Relaxed structures from a DFT study of one H2 molecule in amorphous SiBCN with 8% H (modelled as Si28B24N54C8H10)

They can include metastable forms, forms that only their symmetry keeps from distorting, and reference structures, such as a clean host or a free molecule. Many lattices were held, and may come from another functional. Learned potentials proposed many of the starting structures, and made any amorphous part.

A cell of the film with one added H2 (24 B, 8 C, 12 H, 54 N and 28 Si atoms), relaxed in r2SCAN+rVV10:
126
Lattice="10.8446 0.0363 -0.2325 0.0377 11.1321 0.0623 -0.2344 0.0622 10.9848" pbc="T T T"
N 6.259 0.475 0.058
N 4.574 4.101 0.096
H 8.771 0.978 0.178
N 8.029 6.856 0.154
B 2.196 7.249 0.265
N 4.082 1.293 0.378
Si 3.384 2.851 0.361
C 7.343 4.074 0.541
N 3.618 7.692 0.493
N 8.39 1.843 0.554
H 0.201 7.732 0.742
B 5.807 4.584 0.849
N 1.156 8.048 0.91
C 1.296 11.096 1.009
B 6.236 9.036 1.287
Si 5.253 0.391 1.444
N 5.753 5.749 1.733
Si 7.282 6.707 1.672
N 5.094 9.819 1.744
Si 1.212 9.469 1.93
N 2.612 2.632 1.98
B 8.093 4.285 1.995
Si 1.553 1.294 2.079
Si 3.939 8.534 2.07
Si 7.777 1.664 2.168
N 6.981 8.294 2.276
N 8.597 0.257 2.586
N 6.112 1.211 2.645
N 8.241 5.63 2.552
H 2.738 5.176 2.769
N 2.669 9.357 2.815
N 8.383 3.161 2.889
H 8.036 10.633 2.969
N -0.015 9.651 3.106
Si 10.13 0.097 3.241
Si 4.889 5.752 3.224
N 0.356 1.461 3.286
N 3.525 4.744 3.254
N 4.396 7.393 3.344
Si 3.282 3.09 3.576
B 6.73 8.342 3.711
Si 5.362 0.908 4.221
Si 7.672 5.774 4.152
B 2.824 9.978 4.175
B 0.653 2.316 4.449
N 6.048 5.121 4.416
C 3.64 0.125 4.459
N 4.713 2.58 4.472
N 7.422 7.407 4.522
N 5.72 9.05 4.508
Si 8.772 3.325 4.604
B 4.646 8.107 4.609
N 2.044 2.629 4.724
Si 0.08 9.245 4.832
N 8.912 5.02 5.017
H 10.444 6.996 4.971
C 10.017 10.867 5.059
N 10.411 2.732 5.21
N 10.11 7.92 5.228
N 7.305 2.824 5.336
Si 5.786 3.668 5.316
C 1.834 9.114 5.284
N 6.735 11.127 5.282
H 7.004 7.433 5.452
B 6.096 9.863 5.627
Si 2.789 1.309 5.729
H 2.643 4.059 5.68
N 3.972 7.896 5.844
Si 8.412 10.846 5.853
B 2.524 7.876 6
H 7.363 2.17 6.104
N 2.907 4.886 6.221
B 9.101 7.966 6.226
N 1.405 0.381 6.302
Si 10.57 0.977 6.341
B 8.939 5.332 6.418
B 2.036 10.171 6.394
N 8.477 9.24 6.605
B 1.86 5.584 6.934
N 8.753 6.678 6.932
N 8.854 0.918 6.979
Si 10.693 3.573 6.97
N 5.105 3.818 6.956
N 5.902 9.409 7.048
N 9.115 4.126 7.242
B 3.907 4.637 7.228
N 2.139 7.008 7.177
Si 4.353 8.786 7.289
N 3.111 9.979 7.332
H 5.714 0.619 7.538
C 3.41 1.814 7.513
B 4.914 2.454 7.478
N 6.058 1.574 7.645
N 0.904 4.802 7.761
N 0.305 2.096 7.893
Si 7.428 9.306 7.912
Si 7.706 1.3 8.233
B 3.201 6.778 8.202
Si 3.299 0.127 8.323
B 8.194 6.651 8.253
B 8.367 4.044 8.472
H 0.449 8.518 8.531
Si 1.833 2.077 8.652
C 3.495 5.273 8.675
N 4.056 7.846 8.681
H -0.023 9.017 8.836
N 7.977 5.364 8.924
N 7.717 7.897 8.867
N 7.514 10.74 8.924
N 8.015 2.797 9.194
Si 1.851 4.844 9.321
N 1.919 0.453 9.353
N 4.64 10.986 9.376
B 4.421 5.075 9.926
N 1.985 3.207 9.998
Si 6.184 10.453 9.959
N 5.486 6.051 10.066
Si 4.708 7.631 10.263
B 7.328 7.941 10.251
B 4.736 0.779 10.396
Si 7.125 5.553 10.356
N 1.449 6.123 10.477
B 1.528 0.192 10.612
H 0.433 6.121 10.605
B 7.718 2.908 10.667
C 6.131 8.802 10.72

A cell of the film with one added H2 (24 B, 8 C, 12 H, 54 N and 28 Si atoms), relaxed in r2SCAN+rVV10:
126
Lattice="10.8446 0.0363 -0.2325 0.0377 11.1321 0.0623 -0.2344 0.0622 10.9848" pbc="T T T"
N 6.261 0.473 0.064
N 4.576 4.101 0.1
H 8.771 0.976 0.185
N 8.034 6.855 0.16
B 2.196 7.247 0.266
N 4.084 1.291 0.381
Si 3.386 2.849 0.364
C 7.346 4.073 0.547
N 3.619 7.689 0.496
N 8.391 1.841 0.56
H 0.201 7.731 0.743
B 5.81 4.584 0.853
N 1.156 8.053 0.903
C 1.295 11.097 1.011
B 6.238 9.035 1.293
Si 5.254 0.39 1.449
N 5.76 5.751 1.736
Si 7.287 6.708 1.678
N 5.095 9.817 1.748
Si 1.213 9.47 1.931
N 2.611 2.63 1.982
B 8.094 4.284 2.002
Si 1.548 1.296 2.079
Si 3.939 8.532 2.074
Si 7.778 1.663 2.174
N 6.984 8.294 2.282
N 8.598 0.257 2.593
N 6.113 1.21 2.65
N 8.245 5.63 2.56
H 2.774 5.142 2.693
N 2.669 9.356 2.816
N 8.384 3.161 2.895
H 8.036 10.634 2.979
N -0.014 9.65 3.109
Si 10.132 0.095 3.246
N 3.536 4.735 3.236
Si 4.893 5.752 3.225
N 0.355 1.462 3.289
N 4.396 7.391 3.347
H 0.197 5.502 3.517
Si 3.283 3.086 3.577
B 6.731 8.342 3.717
H 0.902 5.59 3.76
Si 5.362 0.906 4.226
Si 7.67 5.773 4.159
B 2.825 9.976 4.178
N 6.046 5.119 4.42
C 3.642 0.122 4.462
B 0.653 2.319 4.452
N 4.712 2.576 4.479
N 7.423 7.407 4.529
N 5.72 9.05 4.512
Si 8.77 3.323 4.611
B 4.646 8.105 4.613
N 2.046 2.628 4.727
Si 0.082 9.242 4.836
N 8.903 5.017 5.026
H 10.458 6.997 4.986
C 10.019 10.865 5.064
N 10.412 2.733 5.214
N 10.114 7.918 5.236
N 7.304 2.819 5.341
Si 5.786 3.665 5.321
C 1.836 9.113 5.286
N 6.738 11.123 5.287
H 7.005 7.433 5.46
B 6.098 9.86 5.632
Si 2.792 1.309 5.731
H 2.645 4.059 5.684
N 3.974 7.893 5.848
Si 8.415 10.844 5.859
B 2.524 7.875 6.005
H 7.359 2.163 6.107
N 2.909 4.888 6.222
B 9.106 7.964 6.234
N 1.408 0.379 6.303
Si 10.573 0.976 6.344
B 8.939 5.33 6.425
B 2.04 10.17 6.396
N 8.486 9.24 6.617
B 1.861 5.585 6.937
N 8.756 6.676 6.939
N 8.855 0.918 6.983
Si 10.695 3.571 6.974
N 5.105 3.818 6.961
N 5.906 9.403 7.051
N 9.117 4.123 7.248
B 3.908 4.637 7.231
N 2.138 7.008 7.182
Si 4.356 8.783 7.293
N 3.115 9.978 7.335
H 5.715 0.619 7.544
C 3.412 1.812 7.517
B 4.916 2.453 7.483
N 6.059 1.574 7.651
N 0.907 4.799 7.763
N 0.307 2.094 7.895
Si 7.432 9.305 7.918
Si 7.708 1.299 8.238
B 3.199 6.779 8.207
Si 3.302 0.125 8.326
B 8.195 6.649 8.259
B 8.369 4.042 8.478
Si 1.836 2.074 8.654
C 3.496 5.273 8.679
N 4.059 7.845 8.686
N 7.98 5.362 8.93
N 7.72 7.896 8.874
N 7.515 10.739 8.928
N 8.018 2.795 9.201
Si 1.853 4.841 9.325
N 1.92 0.449 9.355
N 4.642 10.984 9.38
B 4.423 5.074 9.929
N 1.988 3.203 10.001
Si 6.186 10.451 9.964
N 5.489 6.05 10.07
Si 4.71 7.629 10.267
B 7.331 7.94 10.257
B 4.739 0.777 10.401
Si 7.127 5.552 10.362
N 1.453 6.11 10.493
B 1.529 0.192 10.615
H 0.439 6.096 10.638
B 7.72 2.906 10.673
C 6.133 8.8 10.725

A cell of the film with one added H2 (24 B, 8 C, 12 H, 54 N and 28 Si atoms), relaxed in r2SCAN+rVV10:
126
Lattice="10.8446 0.0363 -0.2325 0.0377 11.1321 0.0623 -0.2344 0.0622 10.9848" pbc="T T T"
N 6.258 0.47 0.06
N 4.572 4.096 0.096
H 8.769 0.973 0.183
N 8.028 6.85 0.159
B 2.197 7.245 0.26
N 4.081 1.287 0.377
Si 3.383 2.846 0.363
C 7.338 4.067 0.545
N 3.618 7.688 0.493
N 8.389 1.838 0.559
H 10.567 3.825 0.637
H 0.199 7.726 0.738
H 10.618 4.504 0.946
B 5.804 4.578 0.851
N 1.153 8.047 0.902
C 1.302 11.092 1.013
B 6.235 9.031 1.29
Si 5.252 0.385 1.445
N 5.75 5.743 1.735
Si 7.279 6.701 1.677
N 5.092 9.814 1.745
Si 1.21 9.464 1.928
N 2.618 2.625 1.985
B 8.087 4.279 2
Si 1.564 1.283 2.091
Si 3.937 8.528 2.071
Si 7.774 1.659 2.172
N 6.979 8.288 2.28
N 8.594 0.252 2.59
N 6.109 1.205 2.646
N 8.238 5.625 2.557
H 2.735 5.172 2.774
N 2.666 9.347 2.815
N 8.376 3.155 2.894
H 8.033 10.633 2.985
N -0.016 9.646 3.106
Si 10.129 0.092 3.242
Si 4.887 5.747 3.226
N 0.356 1.456 3.288
N 3.522 4.74 3.258
N 4.395 7.388 3.345
Si 3.281 3.086 3.579
B 6.727 8.338 3.715
Si 5.359 0.903 4.222
Si 7.669 5.769 4.157
B 2.82 9.971 4.174
N 6.046 5.116 4.419
C 3.634 0.121 4.454
B 0.651 2.311 4.451
N 4.712 2.574 4.475
N 7.419 7.403 4.527
N 5.716 9.047 4.509
Si 8.769 3.319 4.607
B 4.643 8.102 4.611
N 2.043 2.625 4.726
Si 0.079 9.239 4.833
N 8.909 5.014 5.02
H 10.443 6.99 4.971
C 10.015 10.861 5.06
N 10.41 2.727 5.212
N 10.108 7.913 5.228
N 7.303 2.818 5.34
Si 5.785 3.662 5.319
C 1.832 9.109 5.285
N 6.735 11.12 5.285
H 7 7.428 5.457
B 6.096 9.856 5.63
Si 2.787 1.306 5.73
H 2.642 4.056 5.682
N 3.971 7.89 5.846
Si 8.413 10.84 5.858
B 2.522 7.87 6.002
H 7.361 2.165 6.11
N 2.907 4.883 6.223
B 9.103 7.96 6.23
N 1.405 0.375 6.303
Si 10.569 0.973 6.342
B 8.938 5.326 6.422
B 2.037 10.166 6.394
N 8.486 9.236 6.615
B 1.859 5.581 6.936
N 8.753 6.672 6.936
N 8.853 0.914 6.981
Si 10.693 3.568 6.973
N 5.104 3.813 6.958
N 5.906 9.397 7.049
N 9.115 4.12 7.246
B 3.907 4.633 7.229
N 2.136 7.004 7.18
Si 4.354 8.779 7.291
N 3.114 9.976 7.33
H 5.713 0.615 7.543
C 3.41 1.809 7.515
B 4.914 2.449 7.48
N 6.058 1.569 7.649
N 0.904 4.796 7.762
N 0.305 2.091 7.894
Si 7.431 9.301 7.916
Si 7.705 1.295 8.236
B 3.197 6.775 8.204
Si 3.299 0.121 8.324
B 8.193 6.644 8.257
B 8.368 4.038 8.476
Si 1.833 2.071 8.653
C 3.496 5.268 8.675
N 4.056 7.841 8.683
N 7.978 5.358 8.929
N 7.72 7.892 8.872
N 7.514 10.735 8.926
N 8.016 2.791 9.199
Si 1.853 4.839 9.322
N 1.919 0.446 9.354
N 4.64 10.979 9.377
B 4.42 5.071 9.927
N 1.985 3.201 10
Si 6.184 10.448 9.961
N 5.486 6.046 10.068
Si 4.708 7.626 10.264
B 7.328 7.935 10.255
B 4.736 0.773 10.397
Si 7.124 5.546 10.361
N 1.455 6.12 10.475
B 1.533 0.189 10.616
H 0.44 6.111 10.608
B 7.713 2.902 10.671
C 6.132 8.797 10.723

A cell of the film with one added H2 (24 B, 8 C, 12 H, 54 N and 28 Si atoms), relaxed in r2SCAN+rVV10:
126
Lattice="10.8446 0.0363 -0.2325 0.0377 11.1321 0.0623 -0.2344 0.0622 10.9848" pbc="T T T"
N 6.26 0.467 0.066
N 4.574 4.092 0.102
H 8.773 0.97 0.187
N 8.029 6.847 0.164
B 2.197 7.235 0.274
N 4.082 1.284 0.384
Si 3.385 2.842 0.368
C 7.342 4.065 0.549
N 3.618 7.684 0.499
N 8.392 1.835 0.562
H 0.201 7.715 0.755
B 5.805 4.575 0.856
N 1.156 8.04 0.912
C 1.301 11.087 1.017
B 6.236 9.028 1.296
Si 5.253 0.383 1.451
N 5.752 5.74 1.74
Si 7.28 6.699 1.681
N 5.094 9.811 1.751
Si 1.212 9.46 1.935
N 2.615 2.623 1.989
B 8.089 4.276 2.005
Si 1.561 1.28 2.093
Si 3.939 8.525 2.077
Si 7.777 1.656 2.175
H 0.565 4.636 2.333
N 6.979 8.285 2.285
N 8.597 0.25 2.595
H 0.111 5.145 2.642
N 8.237 5.622 2.562
N 6.112 1.203 2.652
H 2.74 5.162 2.769
N 2.668 9.347 2.822
N 8.382 3.153 2.897
H 8.037 10.627 2.98
N -0.014 9.643 3.112
Si 10.132 0.089 3.248
Si 4.888 5.744 3.231
N 0.358 1.453 3.293
N 3.525 4.735 3.261
N 4.395 7.385 3.351
Si 3.283 3.083 3.585
B 6.727 8.335 3.72
Si 5.361 0.9 4.228
Si 7.67 5.767 4.163
B 2.823 9.969 4.181
N 6.047 5.113 4.425
C 3.637 0.118 4.462
B 0.653 2.311 4.455
N 4.713 2.571 4.482
N 7.42 7.401 4.534
N 5.716 9.044 4.515
Si 8.772 3.318 4.612
B 4.643 8.098 4.617
N 2.044 2.624 4.732
Si 0.08 9.237 4.839
N 8.913 5.013 5.024
H 10.448 6.987 4.98
C 10.017 10.859 5.066
N 10.411 2.724 5.217
N 10.11 7.911 5.234
N 7.305 2.818 5.345
Si 5.785 3.66 5.325
C 1.834 9.107 5.291
N 6.736 11.117 5.29
H 7.001 7.427 5.464
B 6.097 9.854 5.635
Si 2.788 1.303 5.735
H 2.641 4.058 5.686
N 3.971 7.886 5.853
Si 8.414 10.838 5.862
B 2.522 7.869 6.011
H 7.364 2.162 6.111
N 2.906 4.883 6.23
B 9.104 7.957 6.235
N 1.406 0.373 6.309
Si 10.57 0.971 6.346
B 8.94 5.324 6.426
B 2.038 10.164 6.4
N 8.487 9.233 6.62
B 1.859 5.581 6.945
N 8.754 6.669 6.941
N 8.853 0.912 6.985
Si 10.694 3.566 6.979
N 5.103 3.812 6.965
N 5.907 9.395 7.054
N 9.115 4.117 7.25
B 3.905 4.632 7.236
N 2.135 7.004 7.189
Si 4.356 8.777 7.297
N 3.116 9.973 7.336
H 5.713 0.613 7.547
C 3.41 1.806 7.521
B 4.913 2.447 7.486
N 6.057 1.567 7.653
N 0.904 4.794 7.77
N 0.304 2.088 7.899
Si 7.432 9.298 7.921
Si 7.706 1.293 8.24
B 3.197 6.774 8.212
Si 3.301 0.119 8.33
B 8.194 6.642 8.262
B 8.367 4.036 8.48
Si 1.833 2.066 8.659
C 3.493 5.268 8.684
N 4.058 7.84 8.689
N 7.978 5.356 8.933
N 7.721 7.889 8.877
N 7.514 10.733 8.931
N 8.016 2.789 9.202
Si 1.851 4.834 9.332
N 1.919 0.441 9.359
N 4.641 10.977 9.383
B 4.42 5.068 9.934
N 1.986 3.195 10.005
Si 6.185 10.445 9.966
N 5.487 6.043 10.073
Si 4.708 7.623 10.271
B 7.329 7.933 10.26
B 4.737 0.77 10.403
Si 7.125 5.544 10.365
N 1.454 6.096 10.505
B 1.533 0.184 10.621
B 7.718 2.899 10.675
H 0.445 6.066 10.675
C 6.133 8.794 10.728

A cell of the film with one added H2 (24 B, 8 C, 12 H, 54 N and 28 Si atoms), relaxed in r2SCAN+rVV10:
126
Lattice="10.8446 0.0363 -0.2325 0.0377 11.1321 0.0623 -0.2344 0.0622 10.9848" pbc="T T T"
N 6.227 0.503 0.04
N 4.543 4.13 0.073
N 7.998 6.885 0.134
H 8.739 1.007 0.157
B 2.164 7.276 0.242
Si 3.353 2.88 0.341
N 4.05 1.322 0.358
N 8.359 1.872 0.533
C 7.312 4.103 0.52
N 3.586 7.719 0.472
H 0.169 7.767 0.714
B 5.775 4.613 0.827
N 1.124 8.084 0.879
C 1.263 11.129 0.986
B 6.204 9.065 1.267
Si 5.221 0.42 1.425
N 5.723 5.778 1.711
Si 7.251 6.737 1.652
N 5.061 9.847 1.724
Si 1.181 9.502 1.906
N 2.579 2.663 1.959
B 8.061 4.314 1.975
Si 3.907 8.56 2.049
Si 1.517 1.327 2.054
Si 7.746 1.692 2.147
N 6.949 8.322 2.256
N 8.21 5.659 2.531
N 8.566 0.285 2.565
N 6.081 1.239 2.625
H 2.71 5.2 2.762
N 2.635 9.382 2.793
N 8.352 3.19 2.868
N 10.798 9.716 2.852
H 8.004 10.663 2.95
Si 10.098 0.125 3.22
N 3.504 4.766 3.231
Si 4.862 5.779 3.203
H 0.76 6.28 3.196
N 0.323 1.491 3.264
N 4.365 7.42 3.323
H 0.382 5.674 3.424
Si 3.253 3.115 3.555
B 6.699 8.371 3.691
Si 7.643 5.804 4.132
Si 5.331 0.935 4.201
B 2.792 10.005 4.154
C 3.609 0.152 4.437
B 0.622 2.345 4.428
N 6.021 5.149 4.396
N 4.683 2.605 4.455
N 7.393 7.437 4.502
N 5.688 9.078 4.487
Si 8.741 3.354 4.584
B 4.614 8.134 4.589
N 2.014 2.658 4.702
Si 0.049 9.274 4.812
N 8.883 5.05 4.995
H 10.417 7.029 4.956
C 9.985 10.896 5.038
N 10.381 2.763 5.189
N 10.079 7.951 5.211
N 7.275 2.853 5.316
Si 5.755 3.697 5.296
C 1.803 9.143 5.262
N 6.705 11.154 5.262
H 6.975 7.462 5.432
B 6.065 9.89 5.607
Si 2.759 1.338 5.707
H 2.611 4.091 5.659
N 3.94 7.923 5.824
Si 8.382 10.875 5.834
B 2.49 7.903 5.98
H 7.334 2.197 6.083
N 2.874 4.918 6.199
B 9.072 7.997 6.209
N 1.375 0.409 6.279
Si 10.54 1.006 6.319
B 8.91 5.362 6.398
B 2.007 10.2 6.372
N 8.452 9.272 6.592
Si 10.662 3.602 6.949
N 5.072 3.849 6.935
B 1.827 5.615 6.915
N 8.722 6.707 6.912
N 8.822 0.949 6.958
N 5.872 9.434 7.027
N 9.084 4.155 7.221
B 3.874 4.668 7.207
N 2.105 7.039 7.158
Si 4.322 8.813 7.268
N 3.082 10.009 7.311
H 5.682 0.65 7.518
C 3.379 1.843 7.493
B 4.883 2.484 7.457
N 6.026 1.604 7.624
N 0.873 4.83 7.742
N 0.274 2.125 7.87
Si 7.398 9.336 7.893
Si 7.674 1.33 8.212
B 8.161 6.679 8.233
B 3.166 6.81 8.182
Si 3.269 0.156 8.302
B 8.336 4.073 8.451
Si 1.803 2.106 8.63
C 3.461 5.303 8.655
N 4.025 7.875 8.661
N 7.686 7.926 8.847
N 7.945 5.393 8.903
N 7.481 10.77 8.903
N 7.984 2.826 9.174
N 1.886 0.48 9.33
Si 1.819 4.872 9.302
N 4.609 11.016 9.355
B 4.388 5.104 9.904
Si 6.152 10.483 9.939
N 1.953 3.234 9.978
N 5.455 6.08 10.045
Si 4.676 7.659 10.242
B 7.296 7.97 10.231
Si 7.093 5.582 10.335
B 4.705 0.808 10.377
N 1.419 6.142 10.469
B 1.496 0.223 10.59
B 7.686 2.937 10.646
H 0.405 6.129 10.614
C 6.099 8.831 10.699

A cell of the film with one added H2 (24 B, 8 C, 12 H, 54 N and 28 Si atoms), relaxed in r2SCAN+rVV10:
126
Lattice="10.8446 0.0363 -0.2325 0.0377 11.1321 0.0623 -0.2344 0.0622 10.9848" pbc="T T T"
H 9.405 9.663 -0.094
N 6.264 0.442 0.081
N 4.577 4.07 0.119
H 8.768 0.941 0.203
N 8.03 6.822 0.177
B 2.197 7.216 0.29
N 4.088 1.263 0.401
Si 3.388 2.82 0.386
N 3.619 7.66 0.516
N 8.394 1.808 0.58
C 7.347 4.042 0.565
H 9.258 9.684 0.64
H 0.202 7.704 0.767
B 5.81 4.551 0.873
N 1.157 8.022 0.929
C 1.316 11.069 1.04
B 6.238 9.005 1.308
Si 5.258 0.359 1.467
Si 7.285 6.676 1.694
N 5.757 5.716 1.756
N 5.096 9.788 1.765
N 2.62 2.604 2.007
B 8.097 4.256 2.019
Si 1.219 9.441 1.954
Si 1.567 1.263 2.112
Si 3.942 8.502 2.093
Si 7.781 1.636 2.193
N 6.984 8.263 2.297
N 8.598 0.232 2.625
N 8.245 5.601 2.576
N 6.115 1.18 2.668
H 2.742 5.148 2.798
N 2.672 9.319 2.842
N 8.386 3.132 2.913
H 8.032 10.628 3.043
N -0.009 9.627 3.131
Si 4.894 5.721 3.248
Si 10.137 0.071 3.272
N 0.362 1.434 3.312
N 3.528 4.716 3.283
N 4.402 7.361 3.365
Si 3.287 3.062 3.603
B 6.732 8.312 3.732
Si 5.364 0.879 4.244
Si 7.676 5.745 4.176
B 2.827 9.945 4.199
N 6.053 5.092 4.441
C 3.641 0.095 4.481
B 0.657 2.289 4.475
N 4.718 2.55 4.497
N 7.424 7.379 4.545
N 5.72 9.021 4.528
Si 8.775 3.296 4.628
B 4.647 8.075 4.631
N 2.049 2.601 4.75
Si 0.083 9.215 4.857
N 8.915 4.991 5.04
H 10.446 6.965 4.991
C 10.021 10.836 5.087
N 10.415 2.703 5.236
N 10.112 7.889 5.249
Si 5.789 3.639 5.342
C 1.836 9.084 5.308
N 6.739 11.094 5.306
N 7.308 2.795 5.361
H 7.006 7.404 5.475
B 6.098 9.83 5.648
H 2.642 4.032 5.705
Si 2.791 1.28 5.754
N 3.973 7.862 5.866
Si 8.416 10.815 5.88
B 2.524 7.844 6.025
H 7.367 2.139 6.127
N 2.905 4.858 6.248
B 9.106 7.934 6.25
N 1.409 0.351 6.326
Si 10.573 0.948 6.366
B 8.942 5.301 6.442
B 2.04 10.141 6.417
N 8.487 9.21 6.634
N 8.855 0.891 7.002
Si 10.694 3.543 6.997
N 5.105 3.791 6.98
B 1.858 5.556 6.962
N 8.755 6.647 6.956
N 5.906 9.37 7.066
N 2.136 6.98 7.203
N 9.116 4.094 7.266
B 3.906 4.609 7.253
Si 4.355 8.753 7.311
N 3.117 9.95 7.354
C 3.411 1.785 7.538
B 4.914 2.426 7.501
H 5.713 0.592 7.561
N 6.057 1.546 7.666
N 0.904 4.771 7.789
N 0.306 2.066 7.918
Si 7.429 9.274 7.933
B 3.197 6.75 8.227
Si 3.302 0.097 8.346
Si 7.704 1.271 8.254
B 8.193 6.619 8.276
B 8.367 4.013 8.496
Si 1.835 2.046 8.678
C 3.493 5.244 8.701
N 4.058 7.815 8.704
N 7.977 5.333 8.946
N 7.721 7.867 8.891
N 7.508 10.711 8.936
N 8.015 2.765 9.219
Si 1.851 4.812 9.349
N 1.921 0.42 9.377
N 4.642 10.955 9.399
B 4.421 5.045 9.95
N 1.987 3.174 10.024
Si 6.185 10.421 9.98
N 5.487 6.019 10.088
Si 4.709 7.599 10.285
B 7.329 7.909 10.275
B 4.741 0.748 10.419
Si 7.125 5.521 10.379
N 1.451 6.083 10.514
B 1.541 0.165 10.641
B 7.722 2.874 10.692
H 0.437 6.071 10.657
C 6.131 8.769 10.741

A cell of the film with one added H2 (24 B, 8 C, 12 H, 54 N and 28 Si atoms), relaxed in r2SCAN+rVV10:
126
Lattice="11.104 -0.0794 -0.009 -0.0814 11.1302 0.3757 -0.0096 0.3697 10.8631" pbc="T T T"
Si 5.938 3.826 0.319
N 5.602 5.481 0.298
N 10.895 7.182 0.254
C 2.481 7.53 0.475
N 3.842 10.142 0.509
N 9.08 8.94 0.554
B 8.116 7.817 0.721
N 10.782 3.306 0.754
N 2.268 4.771 0.788
N 10.938 10.316 1.15
H 5.468 5.823 1.258
B 2.199 6.136 1.262
Si 5.732 8.332 1.262
B 9.464 10.145 1.288
C 2.136 1.718 1.381
Si 3.915 2.246 1.397
Si 1.315 3.401 1.437
B 4.816 10.801 1.423
Si 2.927 9.002 1.595
N 8.945 0.023 1.777
Si 10.686 6.448 1.806
N 7.15 7.49 1.803
N 4.612 0.785 1.875
N 6.118 3.345 1.926
B 9.956 3.618 1.928
C 6.005 10 1.916
N 9.561 4.996 2.173
N 1.26 6.346 2.386
B 0.465 9.947 2.357
C 4.306 8.197 2.494
N 1.911 10.015 2.61
B 5.057 4.195 2.724
Si 2.077 0.533 2.835
N 3.893 3.357 2.77
N 9.909 7.484 2.827
Si 7.358 10.718 2.881
B 6.97 2.799 2.967
N 9.907 2.612 3.108
B 5.033 9.423 3.107
B 8.466 5.058 3.214
N 5.24 5.458 3.175
Si 10.024 0.105 3.268
B 0.18 2.312 3.337
N 1.15 3.386 3.254
B 9.573 8.77 3.361
N 0.469 0.957 3.478
N 10.643 9.674 3.479
Si 4.912 0.671 3.604
C 6.762 1.22 3.587
N 7.814 3.81 3.599
Si 7.318 7.451 3.595
Si 4.449 6.809 3.719
B 1.492 6.555 3.794
C 8.133 9.067 3.884
Si 2.758 2.943 3.962
B 9.832 6.596 3.973
N 3.187 1.203 4.079
N 8.427 6.171 4.169
N 4.893 10.088 4.404
N 2.833 6.549 4.515
N 8.926 0.105 4.62
Si 9.115 3.118 4.577
C 0.15 6.368 4.635
N 5.86 7.541 4.56
B 7.828 1.115 4.74
H 5.975 4.064 4.997
B 8.111 9.952 5.128
Si 0.634 4.578 5.167
N 2.321 3.889 5.338
Si 5.646 8.938 5.536
N 8.144 2.179 5.659
N 10.248 3.81 5.676
N 5.956 3.571 5.898
Si 2.874 5.432 5.859
H 0.759 9.196 6.145
N 7.094 9.72 6.115
B 7.333 3.19 6.311
H 1.408 0.608 6.418
Si 0.144 6.929 6.446
N 4.346 5.373 6.678
N 1.217 5.537 6.77
B 5.081 4.075 6.884
H 8.917 6.7 6.865
N 4.799 8.283 6.868
N 0.722 8.524 6.913
H 0.974 0.783 7.003
H 7.068 10.232 6.994
Si 9.659 4.498 7.223
N 9.783 6.24 7.152
N 7.994 4.009 7.362
H 4.132 8.879 7.363
Si 4.892 6.726 7.632
H 4.579 1.018 7.847
B 1.052 4.838 8.1
N 5.356 3.526 8.222
N 10.888 4.118 8.458
Si 6.793 4.481 8.549
N 6.326 6.199 8.478
Si 1.177 8.947 8.559
N 4.281 1.245 8.798
N 2.272 5.078 8.823
B 2.445 6.503 8.865
N 3.728 7.046 8.854
N 2.82 9.637 9.004
N 1.252 7.319 9.144
B 4.672 2.601 9.168
H 8.531 7.527 9.603
N 11.024 9.605 9.597
H 9.37 1.41 9.677
N 10.387 1.486 9.663
N 1.787 0.648 9.933
Si 11.014 3.101 9.913
Si 3.178 11.099 9.884
Si 3.723 8.36 9.965
N 1.606 3.046 10.084
N 7.281 3.965 10.111
Si 6.33 6.925 10.081
Si 2.808 4.275 10.21
N 7.968 7.327 10.43
N 5.409 8.396 10.417
Si 0.132 11.241 10.387
H 8.099 4.447 10.497
C 4.376 3.309 10.579
B 1.128 7.586 10.562
B 10.3 8.804 10.676
B 1.887 1.813 10.776
